Relaxed structures from a DFT study of interstitial O at the coincidence interface of C54 TiSi2(001) with Ta-terminated WC-type TaN(0001)

They can include metastable forms and reference structures, such as a clean host or a free molecule. Learned potentials proposed many of the starting structures, and made any amorphous part.

A periodic cell (N57OSi84Ta76Ti42), relaxed in r2SCAN with the first 59 atoms held:
260
Lattice="11.873 4.1324 0 2.3153 12.3972 0 0.4343 0.3208 24.1686" pbc="T T T"
Si 9.677 5.184 0.043
Si 1.862 6.778 0.019
Si 11.534 9.243 0.044
Si 6.886 9.517 0.03
Si 9.254 13.651 0
Si 4.654 2.365 0.056
Si 4.646 5.151 0.074
Si 6.914 6.719 0.055
Si 11.966 6.687 0.053
Ti 7.105 4.066 0.214
Ti 4.449 7.797 0.209
Si 2.211 9.549 0.192
Ti 6.93 12.13 0.25
Si 11.642 14.684 0.176
Ti 2.358 3.856 0.275
Ti 9.185 8.05 0.252
Ti 11.47 12.011 0.262
Ti 2.332 12.211 0.251
Si 2.337 1.17 0.476
Si 9.191 10.695 0.472
N 4.454 2.196 20.539
N 1.575 2.393 20.547
N 8.96 4.377 20.502
N 6.085 4.59 20.497
N 3.201 4.788 20.518
N 10.556 6.762 20.51
N 7.686 6.989 20.485
N 4.837 7.207 20.481
N 1.982 7.398 20.511
N 12.201 9.172 20.499
N 9.325 9.377 20.541
N 6.466 9.595 20.469
N 3.54 9.807 20.475
N 8.063 11.978 20.526
N 5.159 12.203 20.525
N 12.563 14.166 20.527
N 9.671 14.342 20.477
N 14.159 16.542 20.509
N 10.945 11.767 20.552
Ta 7.452 3.585 21.884
Ta 4.952 8.907 21.865
Ta 6.556 11.261 21.943
Ta 8.157 13.649 21.947
Ta 4.6 3.892 22.011
Ta 1.677 4.059 21.974
Ta 11.893 5.793 21.985
Ta 8.993 6.063 21.969
Ta 6.201 6.26 21.992
Ta 3.402 6.442 21.974
Ta 10.73 8.451 21.969
Ta 7.803 8.623 21.984
Ta 2.095 9.028 22.011
Ta 12.369 10.837 21.98
Ta 3.634 11.432 21.972
Ta 11.091 13.462 21.982
Ta 12.641 15.888 22.016
Ta 2.965 1.464 22.104
Ta 9.436 11.041 22.095
Si 5.025 10.939 24.163
Ti 3.377 5.944 2.216
Ti 8.2 5.95 2.207
Si 8.271 3.207 2.296
Si 5.77 4.547 2.286
Si 10.559 4.532 2.311
Si 0.992 4.576 2.292
Si 10.583 7.325 2.261
Si 5.813 7.351 2.281
Si 3.314 8.683 2.299
Ti 5.742 10.076 2.284
Si 12.875 11.501 2.318
Ti 8.151 14.223 2.304
Ti 1.044 1.848 2.395
Si 3.504 3.177 2.379
Si 8.073 8.725 2.361
Ti 10.53 10.053 2.386
Si 3.441 11.479 2.375
Si 8.115 11.499 2.418
Si 5.781 12.814 2.427
Si 10.451 12.823 2.399
Ti 12.886 14.216 2.369
Si 8.163 4.58 4.426
Ti 5.813 5.947 4.435
Ti 10.581 5.957 4.431
Si 3.464 7.32 4.425
Si 8.232 7.324 4.419
Si 5.744 8.671 4.425
Si 1.052 0.429 4.479
Ti 3.458 1.832 4.521
Si 1.111 3.248 4.501
Si 5.873 3.234 4.455
Si 3.403 4.577 4.451
Si 10.518 8.656 4.483
Ti 3.407 10.061 4.457
Ti 8.159 10.078 4.49
Ti 12.926 10.08 4.455
Si 5.805 11.441 4.477
Si 10.568 11.471 4.479
Si 12.888 12.826 4.475
Si 8.12 12.863 4.498
Ti 10.532 14.247 4.474
Si 12.929 15.613 4.475
Ti 6.999 8.025 6.546
Si 2.22 2.53 6.646
Si 6.997 2.547 6.602
Ti 4.644 3.892 6.608
Ti 9.403 3.908 6.598
Si 2.296 5.255 6.618
Si 7.053 5.284 6.593
Si 11.809 5.328 6.574
Si 4.58 6.614 6.585
Si 9.349 6.615 6.565
Ti 2.25 7.995 6.583
Ti 11.748 8.034 6.63
Si 4.653 9.389 6.558
Si 9.41 9.424 6.587
Si 2.217 10.773 6.575
Si 6.961 10.799 6.588
Si 11.714 10.755 6.584
Ti 4.613 12.175 6.573
Ti 9.365 12.173 6.578
Si 11.759 13.543 6.573
Si 7.018 13.572 6.637
Si 4.663 10.753 8.639
Si 9.354 13.562 8.644
Si 2.369 1.135 8.712
Si 4.72 5.297 8.731
Si 2.237 6.593 8.742
Si 6.967 6.675 8.672
Ti 9.404 8.016 8.683
Si 2.342 9.424 8.675
Si 7.025 9.443 8.655
Si 9.35 10.793 8.692
Ti 11.844 12.164 8.673
Si 11.774 14.896 8.714
Ti 14.104 16.33 8.665
Si 4.634 2.505 8.806
Ti 7.086 3.909 8.82
Si 9.463 5.294 8.768
Si 11.735 6.661 8.797
Ti 4.65 8.027 8.751
Si 11.771 9.465 8.776
Ti 7.009 12.168 8.77
Ti 2.251 3.897 8.861
Si 8.141 8.709 10.631
Si 3.52 11.495 10.585
Si 10.7 13.138 10.584
Ti 1.225 1.819 10.82
Ti 3.515 5.79 10.827
Ti 8.065 6.04 10.793
Ti 5.826 10.101 10.82
Ti 13.072 14.295 10.807
Ti 8.41 14.403 10.847
Ti 10.413 10.106 10.856
Si 13.289 11.615 10.916
Si 3.497 3.125 11.007
Si 8.576 3.267 11.024
Si 5.858 4.623 11.019
Si 10.858 4.638 11.024
Si 10.432 7.207 11.014
Si 5.815 7.502 11.011
Si 3.529 8.693 11.048
Si 5.869 12.736 11.041
Si 12.677 8.917 11.065
Si 8.091 11.642 11.109
O 10.831 11.703 12.099
Ta 3.649 11.465 13.137
Ta 2.964 1.505 13.247
Ta 4.596 3.869 13.248
Ta 6.181 6.223 13.229
Ta 7.785 8.619 13.159
Ta 12.313 10.781 13.239
Ta 10.984 13.456 13.22
Ta 7.388 3.664 13.272
Ta 1.783 4.037 13.289
Ta 11.937 5.798 13.28
Ta 9.118 6.052 13.267
Ta 10.75 8.417 13.271
Ta 4.931 8.854 13.289
Ta 2.02 9.045 13.256
Ta 6.501 11.247 13.317
Ta 8.115 13.576 13.344
Ta 12.598 15.798 13.253
Ta 3.293 6.507 13.358
Ta 9.377 11.013 13.352
N 1.576 2.392 14.743
N 8.938 4.365 14.729
N 6.064 4.591 14.745
N 7.7 6.974 14.695
N 12.226 9.139 14.732
N 9.304 9.351 14.721
N 6.426 9.577 14.726
N 3.531 9.809 14.71
N 10.918 11.764 14.737
N 5.136 12.202 14.719
N 12.51 14.144 14.707
N 9.647 14.366 14.726
N 14.141 16.529 14.702
N 4.456 2.198 14.754
N 3.212 4.811 14.761
N 10.58 6.775 14.751
N 4.826 7.188 14.751
N 1.899 7.409 14.758
N 8.032 11.944 14.788
Ta 3.653 11.47 16.147
Ta 2.957 1.463 16.18
Ta 7.457 3.638 16.165
Ta 4.575 3.856 16.183
Ta 1.701 4.072 16.183
Ta 11.952 5.811 16.173
Ta 9.074 6.034 16.164
Ta 6.199 6.253 16.163
Ta 3.313 6.469 16.187
Ta 10.695 8.424 16.174
Ta 7.813 8.638 16.153
Ta 4.926 8.861 16.163
Ta 2.039 9.079 16.165
Ta 12.305 10.816 16.177
Ta 9.422 11.026 16.198
Ta 6.536 11.248 16.182
Ta 11.034 13.424 16.169
Ta 8.154 13.64 16.189
Ta 12.646 15.818 16.16
N 4.456 2.188 17.637
N 1.581 2.403 17.635
N 8.96 4.365 17.613
N 6.078 4.583 17.618
N 3.199 4.797 17.633
N 10.575 6.759 17.622
N 7.698 6.978 17.612
N 4.819 7.194 17.615
N 1.933 7.412 17.627
N 12.194 9.15 17.629
N 9.314 9.366 17.628
N 6.434 9.585 17.612
N 3.543 9.809 17.606
N 10.929 11.759 17.63
N 8.046 11.974 17.637
N 5.155 12.199 17.623
N 12.54 14.153 17.62
N 9.66 14.365 17.623
N 14.152 16.543 17.615
Ta 4.936 8.865 19.047
Ta 2.96 1.465 19.1
Ta 7.463 3.638 19.057
Ta 4.58 3.854 19.082
Ta 1.7 4.073 19.085
Ta 11.952 5.816 19.079
Ta 9.078 6.035 19.066
Ta 6.198 6.251 19.06
Ta 3.323 6.464 19.074
Ta 10.695 8.43 19.078
Ta 7.821 8.651 19.062
Ta 2.054 9.081 19.071
Ta 12.317 10.819 19.081
Ta 9.438 11.036 19.101
Ta 6.55 11.258 19.071
Ta 3.663 11.475 19.064
Ta 11.05 13.423 19.076
Ta 8.163 13.642 19.078
Ta 12.658 15.819 19.072

A periodic cell (N57OSi84Ta76Ti42), relaxed in r2SCAN with the first 59 atoms held:
260
Lattice="11.873 4.1324 0 2.3153 12.3972 0 0.4343 0.3208 24.1686" pbc="T T T"
Si 9.677 5.184 0.043
Si 1.862 6.778 0.019
Si 11.534 9.243 0.044
Si 6.886 9.517 0.03
Si 9.254 13.651 0
Si 4.654 2.365 0.056
Si 4.646 5.151 0.074
Si 6.914 6.719 0.055
Si 11.966 6.687 0.053
Ti 7.105 4.066 0.214
Ti 4.449 7.797 0.209
Si 2.211 9.549 0.192
Ti 6.93 12.13 0.25
Si 11.642 14.684 0.176
Ti 2.358 3.856 0.275
Ti 9.185 8.05 0.252
Ti 11.47 12.011 0.262
Ti 2.332 12.211 0.251
Si 2.337 1.17 0.476
Si 9.191 10.695 0.472
N 4.454 2.196 20.539
N 1.575 2.393 20.547
N 8.96 4.377 20.502
N 6.085 4.59 20.497
N 3.201 4.788 20.518
N 10.556 6.762 20.51
N 7.686 6.989 20.485
N 4.837 7.207 20.481
N 1.982 7.398 20.511
N 12.201 9.172 20.499
N 9.325 9.377 20.541
N 6.466 9.595 20.469
N 3.54 9.807 20.475
N 8.063 11.978 20.526
N 5.159 12.203 20.525
N 12.563 14.166 20.527
N 9.671 14.342 20.477
N 14.159 16.542 20.509
N 10.945 11.767 20.552
Ta 7.452 3.585 21.884
Ta 4.952 8.907 21.865
Ta 6.556 11.261 21.943
Ta 8.157 13.649 21.947
Ta 4.6 3.892 22.011
Ta 1.677 4.059 21.974
Ta 11.893 5.793 21.985
Ta 8.993 6.063 21.969
Ta 6.201 6.26 21.992
Ta 3.402 6.442 21.974
Ta 10.73 8.451 21.969
Ta 7.803 8.623 21.984
Ta 2.095 9.028 22.011
Ta 12.369 10.837 21.98
Ta 3.634 11.432 21.972
Ta 11.091 13.462 21.982
Ta 12.641 15.888 22.016
Ta 2.965 1.464 22.104
Ta 9.436 11.041 22.095
Si 5.025 10.939 24.163
Ti 3.347 5.905 2.212
Ti 8.17 5.912 2.2
Si 8.233 3.167 2.301
Si 0.962 4.537 2.291
Si 5.734 4.502 2.283
Si 10.528 4.49 2.301
Si 5.782 7.306 2.281
Si 10.554 7.286 2.262
Si 3.279 8.642 2.291
Ti 5.708 10.034 2.28
Si 12.844 11.455 2.32
Ti 8.116 14.18 2.311
Ti 1.013 1.807 2.391
Si 3.473 3.138 2.384
Si 8.04 8.686 2.355
Ti 10.498 10.013 2.392
Si 3.408 11.435 2.373
Si 8.084 11.452 2.423
Si 5.75 12.771 2.423
Si 10.421 12.778 2.401
Ti 12.851 14.171 2.363
Si 8.095 4.531 4.417
Ti 5.747 5.897 4.437
Ti 10.517 5.901 4.422
Si 3.398 7.269 4.421
Si 8.17 7.273 4.407
Si 5.68 8.62 4.415
Ti 3.343 10.01 4.448
Si 0.995 0.379 4.469
Ti 3.398 1.78 4.519
Si 1.047 3.197 4.499
Si 5.814 3.183 4.473
Si 3.333 4.53 4.451
Si 10.455 8.605 4.482
Ti 8.095 10.022 4.494
Ti 12.856 10.032 4.461
Si 5.744 11.388 4.471
Si 10.489 11.425 4.496
Si 8.061 12.804 4.507
Si 12.813 12.778 4.47
Ti 10.463 14.2 4.475
Si 12.865 15.561 4.458
Si 9.256 6.525 6.549
Ti 6.909 7.927 6.522
Si 4.561 9.301 6.545
Si 2.123 10.695 6.548
Si 2.141 2.459 6.638
Ti 4.553 3.821 6.615
Ti 9.322 3.813 6.567
Si 2.205 5.2 6.624
Si 6.966 5.201 6.605
Si 11.729 5.243 6.557
Si 4.487 6.534 6.585
Ti 2.154 7.923 6.571
Ti 11.668 7.958 6.625
Si 9.316 9.318 6.598
Si 6.881 10.726 6.586
Si 11.624 10.684 6.592
Ti 4.532 12.096 6.562
Ti 9.272 12.096 6.619
Si 6.945 13.493 6.638
Si 11.672 13.465 6.579
Si 9.216 14.839 6.63
Si 2.18 9.348 8.649
Si 6.803 9.316 8.588
Si 4.528 10.665 8.626
Ti 14.023 16.236 8.647
Si 2.286 1.052 8.695
Si 9.393 5.166 8.691
Si 2.069 6.583 8.75
Si 6.826 6.585 8.68
Ti 4.48 7.942 8.746
Ti 9.286 7.886 8.7
Si 9.208 10.653 8.697
Ti 11.628 12.085 8.699
Si 11.647 14.812 8.721
Si 4.537 2.424 8.783
Ti 2.155 3.823 8.845
Ti 6.963 3.814 8.827
Si 4.582 5.224 8.764
Si 11.655 6.557 8.761
Si 11.641 9.369 8.758
Ti 6.911 12.087 8.779
Si 9.346 13.481 8.778
Si 7.997 8.857 10.539
Si 3.442 11.448 10.581
Ti 8.068 5.784 10.703
Ti 1.153 1.719 10.796
Ti 3.14 5.629 10.841
Ti 10.276 9.894 10.838
Ti 5.734 9.98 10.823
Ti 12.988 14.261 10.799
Si 12.876 11.592 10.86
Si 10.396 12.566 10.91
Ti 8.172 14.344 10.858
Si 3.428 3.035 11.002
Si 5.7 4.644 11.001
Si 10.734 4.576 10.992
Si 10.504 7.1 10.999
Si 5.724 12.629 11.032
Si 10.709 15.322 11.005
Si 5.155 7.318 11.104
Si 12.522 8.772 11.056
Si 3.349 8.896 11.065
Si 8.039 11.514 11.094
O 7.78 7.053 12.121
Ta 3.662 11.458 13.135
Ta 2.982 1.498 13.237
Ta 4.579 3.861 13.248
Ta 6.207 6.269 13.244
Ta 7.854 8.754 13.233
Ta 12.37 10.766 13.227
Ta 11.026 13.502 13.221
Ta 12.586 15.803 13.249
Ta 7.373 3.68 13.257
Ta 1.787 4.047 13.28
Ta 11.944 5.805 13.274
Ta 9.126 6.084 13.295
Ta 3.355 6.519 13.35
Ta 10.771 8.461 13.267
Ta 4.934 8.896 13.301
Ta 1.997 9.041 13.28
Ta 9.493 11.106 13.274
Ta 6.537 11.288 13.31
Ta 8.154 13.606 13.374
N 1.588 2.397 14.737
N 8.949 4.396 14.72
N 6.069 4.614 14.735
N 10.591 6.779 14.748
N 7.715 7.016 14.723
N 12.244 9.144 14.742
N 9.345 9.403 14.716
N 6.459 9.61 14.733
N 3.543 9.82 14.719
N 10.958 11.783 14.726
N 5.15 12.211 14.715
N 12.544 14.16 14.732
N 9.667 14.399 14.737
N 14.147 16.536 14.692
N 4.468 2.204 14.752
N 3.222 4.822 14.755
N 4.854 7.204 14.757
N 1.934 7.409 14.762
N 8.062 11.967 14.78
Ta 3.664 11.48 16.146
Ta 2.967 1.471 16.177
Ta 7.469 3.659 16.163
Ta 4.587 3.868 16.181
Ta 1.714 4.076 16.182
Ta 11.964 5.82 16.17
Ta 9.089 6.05 16.171
Ta 6.211 6.271 16.17
Ta 3.331 6.477 16.188
Ta 10.711 8.437 16.174
Ta 7.833 8.665 16.166
Ta 4.944 8.876 16.168
Ta 2.058 9.088 16.173
Ta 12.323 10.827 16.175
Ta 9.447 11.047 16.184
Ta 6.554 11.266 16.181
Ta 11.053 13.439 16.169
Ta 8.169 13.656 16.192
Ta 12.659 15.832 16.161
N 4.464 2.196 17.635
N 1.589 2.409 17.634
N 8.969 4.375 17.614
N 6.087 4.593 17.618
N 3.208 4.803 17.632
N 10.586 6.768 17.624
N 7.708 6.991 17.616
N 4.83 7.204 17.618
N 1.945 7.418 17.628
N 12.205 9.158 17.627
N 9.329 9.383 17.627
N 6.446 9.599 17.616
N 3.555 9.818 17.609
N 10.942 11.769 17.628
N 8.06 11.984 17.633
N 5.164 12.208 17.622
N 12.551 14.162 17.621
N 9.672 14.377 17.621
N 14.161 16.55 17.615
Ta 4.943 8.871 19.049
Ta 2.965 1.469 19.099
Ta 7.468 3.643 19.057
Ta 4.585 3.858 19.082
Ta 1.705 4.076 19.084
Ta 11.957 5.82 19.079
Ta 9.083 6.041 19.068
Ta 6.203 6.257 19.062
Ta 3.329 6.468 19.075
Ta 10.702 8.436 19.078
Ta 7.828 8.658 19.065
Ta 2.059 9.085 19.073
Ta 12.323 10.824 19.08
Ta 9.445 11.043 19.099
Ta 6.556 11.264 19.071
Ta 3.669 11.48 19.064
Ta 11.056 13.428 19.076
Ta 8.169 13.647 19.078
Ta 12.663 15.824 19.073

A periodic cell (N57OSi84Ta76Ti42), relaxed in r2SCAN with the first 59 atoms held:
260
Lattice="11.873 4.1324 0 2.3153 12.3972 0 0.4343 0.3208 24.1686" pbc="T T T"
Si 9.677 5.184 0.043
Si 1.862 6.778 0.019
Si 11.534 9.243 0.044
Si 6.886 9.517 0.03
Si 9.254 13.651 0
Si 4.654 2.365 0.056
Si 4.646 5.151 0.074
Si 6.914 6.719 0.055
Si 11.966 6.687 0.053
Ti 7.105 4.066 0.214
Ti 4.449 7.797 0.209
Si 2.211 9.549 0.192
Ti 6.93 12.13 0.25
Si 11.642 14.684 0.176
Ti 2.358 3.856 0.275
Ti 9.185 8.05 0.252
Ti 11.47 12.011 0.262
Ti 2.332 12.211 0.251
Si 2.337 1.17 0.476
Si 9.191 10.695 0.472
N 4.454 2.196 20.539
N 1.575 2.393 20.547
N 8.96 4.377 20.502
N 6.085 4.59 20.497
N 3.201 4.788 20.518
N 10.556 6.762 20.51
N 7.686 6.989 20.485
N 4.837 7.207 20.481
N 1.982 7.398 20.511
N 12.201 9.172 20.499
N 9.325 9.377 20.541
N 6.466 9.595 20.469
N 3.54 9.807 20.475
N 8.063 11.978 20.526
N 5.159 12.203 20.525
N 12.563 14.166 20.527
N 9.671 14.342 20.477
N 14.159 16.542 20.509
N 10.945 11.767 20.552
Ta 7.452 3.585 21.884
Ta 4.952 8.907 21.865
Ta 6.556 11.261 21.943
Ta 8.157 13.649 21.947
Ta 4.6 3.892 22.011
Ta 1.677 4.059 21.974
Ta 11.893 5.793 21.985
Ta 8.993 6.063 21.969
Ta 6.201 6.26 21.992
Ta 3.402 6.442 21.974
Ta 10.73 8.451 21.969
Ta 7.803 8.623 21.984
Ta 2.095 9.028 22.011
Ta 12.369 10.837 21.98
Ta 3.634 11.432 21.972
Ta 11.091 13.462 21.982
Ta 12.641 15.888 22.016
Ta 2.965 1.464 22.104
Ta 9.436 11.041 22.095
Si 5.025 10.939 24.163
Ti 3.363 5.947 2.211
Ti 8.186 5.955 2.206
Si 8.252 3.209 2.302
Si 10.547 4.537 2.306
Si 0.977 4.582 2.29
Si 5.754 4.55 2.284
Si 10.568 7.331 2.264
Si 5.799 7.353 2.282
Si 3.299 8.687 2.295
Ti 5.726 10.081 2.282
Si 12.863 11.503 2.32
Ti 8.134 14.225 2.307
Ti 1.031 1.854 2.394
Si 3.489 3.186 2.384
Si 8.057 8.73 2.355
Ti 10.517 10.06 2.392
Si 3.425 11.484 2.379
Si 8.105 11.5 2.419
Si 5.77 12.817 2.426
Si 10.435 12.826 2.399
Ti 12.871 14.219 2.367
Si 3.348 4.588 4.448
Si 8.113 4.588 4.425
Ti 5.763 5.955 4.437
Ti 10.531 5.962 4.428
Si 3.418 7.325 4.42
Si 8.184 7.332 4.413
Si 5.697 8.678 4.419
Si 1.002 0.439 4.476
Ti 3.409 1.84 4.519
Si 5.824 3.242 4.459
Si 1.06 3.26 4.499
Si 10.473 8.665 4.485
Ti 3.355 10.066 4.455
Ti 8.108 10.083 4.49
Ti 12.874 10.093 4.463
Si 5.755 11.447 4.473
Si 10.509 11.481 4.494
Si 12.826 12.839 4.472
Si 8.075 12.867 4.502
Ti 10.477 14.256 4.481
Si 12.874 15.619 4.472
Ti 6.941 8.032 6.534
Si 2.166 2.553 6.636
Si 6.927 2.561 6.61
Ti 4.584 3.915 6.601
Ti 9.345 3.917 6.593
Si 2.236 5.304 6.638
Si 6.994 5.3 6.598
Si 11.751 5.344 6.572
Si 4.52 6.631 6.593
Si 9.288 6.62 6.556
Ti 2.188 8.023 6.561
Ti 11.696 8.053 6.638
Si 4.593 9.386 6.554
Si 9.353 9.429 6.584
Si 2.152 10.793 6.563
Si 6.9 10.808 6.582
Si 11.664 10.786 6.6
Ti 4.558 12.187 6.565
Ti 9.303 12.197 6.606
Si 6.967 13.585 6.631
Si 11.706 13.559 6.593
Si 6.933 9.43 8.633
Si 4.584 10.755 8.619
Si 2.298 1.161 8.688
Si 2.116 6.68 8.718
Si 6.847 6.698 8.676
Ti 9.317 8.01 8.667
Si 2.19 9.434 8.656
Si 9.231 10.761 8.685
Ti 11.636 12.179 8.734
Si 9.343 13.633 8.723
Si 11.648 14.91 8.736
Ti 14.014 16.351 8.655
Si 4.538 2.527 8.769
Ti 6.97 3.939 8.827
Si 4.59 5.312 8.751
Si 9.36 5.298 8.764
Si 11.64 6.661 8.797
Ti 4.506 8.046 8.777
Si 11.706 9.478 8.776
Ti 6.936 12.181 8.763
Ti 2.169 3.919 8.852
Si 8.046 8.689 10.605
Si 3.507 11.601 10.557
Ti 1.168 1.802 10.813
Ti 3.238 5.795 10.825
Ti 7.97 6.034 10.795
Ti 5.812 10.117 10.805
Ti 10.378 10.078 10.834
Ti 13.058 14.427 10.784
Ti 8.167 14.452 10.849
Si 10.077 12.76 10.875
Si 3.412 3.154 10.995
Si 8.473 3.235 10.985
Si 5.721 4.693 11.006
Si 10.742 4.708 11.032
Si 10.267 7.259 11.014
Si 5.553 7.454 11.029
Si 5.753 12.719 11.02
Si 12.472 8.62 11.053
Si 3.486 9.232 11.062
Si 8.005 11.543 11.096
Si 12.317 12.001 11.113
O 2.078 7.171 12.038
Ta 3.671 11.455 13.126
Ta 3.003 1.504 13.242
Ta 4.599 3.855 13.25
Ta 6.193 6.234 13.242
Ta 7.817 8.64 13.154
Ta 2.038 9.013 13.249
Ta 11.049 13.459 13.18
Ta 7.391 3.665 13.268
Ta 1.773 3.998 13.284
Ta 11.941 5.796 13.292
Ta 9.112 6.055 13.256
Ta 10.733 8.419 13.293
Ta 4.953 8.873 13.286
Ta 12.361 10.685 13.283
Ta 9.45 11.036 13.292
Ta 6.545 11.262 13.306
Ta 8.179 13.584 13.345
Ta 12.593 15.791 13.252
Ta 3.365 6.435 13.432
N 4.484 2.183 14.75
N 1.589 2.378 14.75
N 8.947 4.363 14.724
N 6.077 4.586 14.749
N 7.711 6.977 14.694
N 9.323 9.36 14.715
N 6.448 9.582 14.718
N 3.54 9.799 14.693
N 10.96 11.743 14.7
N 5.155 12.2 14.706
N 12.556 14.132 14.705
N 9.674 14.364 14.726
N 14.153 16.522 14.695
N 3.228 4.786 14.783
N 10.581 6.762 14.757
N 4.848 7.186 14.776
N 1.94 7.386 14.764
N 12.224 9.104 14.762
N 8.062 11.943 14.77
Ta 7.826 8.639 16.15
Ta 3.666 11.464 16.138
Ta 2.973 1.453 16.178
Ta 7.473 3.631 16.164
Ta 4.592 3.844 16.189
Ta 1.712 4.056 16.193
Ta 11.962 5.802 16.175
Ta 9.084 6.028 16.163
Ta 6.214 6.25 16.171
Ta 3.332 6.458 16.215
Ta 10.702 8.414 16.183
Ta 4.942 8.859 16.163
Ta 2.058 9.072 16.164
Ta 12.319 10.804 16.184
Ta 9.444 11.023 16.179
Ta 6.554 11.246 16.174
Ta 11.056 13.414 16.152
Ta 8.175 13.633 16.185
Ta 12.661 15.811 16.157
N 4.468 2.18 17.636
N 1.59 2.394 17.637
N 8.97 4.36 17.611
N 6.09 4.577 17.621
N 3.209 4.785 17.642
N 10.583 6.752 17.625
N 7.708 6.977 17.614
N 4.832 7.193 17.623
N 1.943 7.409 17.631
N 12.203 9.142 17.634
N 9.322 9.367 17.625
N 6.445 9.585 17.609
N 3.554 9.806 17.604
N 10.939 11.755 17.625
N 8.06 11.969 17.628
N 5.166 12.194 17.619
N 12.551 14.147 17.614
N 9.676 14.359 17.617
N 14.162 16.536 17.613
Ta 4.943 8.865 19.047
Ta 2.966 1.461 19.099
Ta 7.47 3.634 19.056
Ta 4.586 3.85 19.085
Ta 1.705 4.068 19.089
Ta 11.957 5.812 19.08
Ta 9.083 6.033 19.066
Ta 6.204 6.249 19.063
Ta 3.329 6.461 19.08
Ta 10.699 8.428 19.08
Ta 7.826 8.651 19.061
Ta 2.059 9.079 19.071
Ta 12.321 10.817 19.082
Ta 9.444 11.035 19.097
Ta 6.557 11.257 19.067
Ta 3.669 11.473 19.062
Ta 11.056 13.42 19.072
Ta 8.17 13.638 19.075
Ta 12.663 15.816 19.071
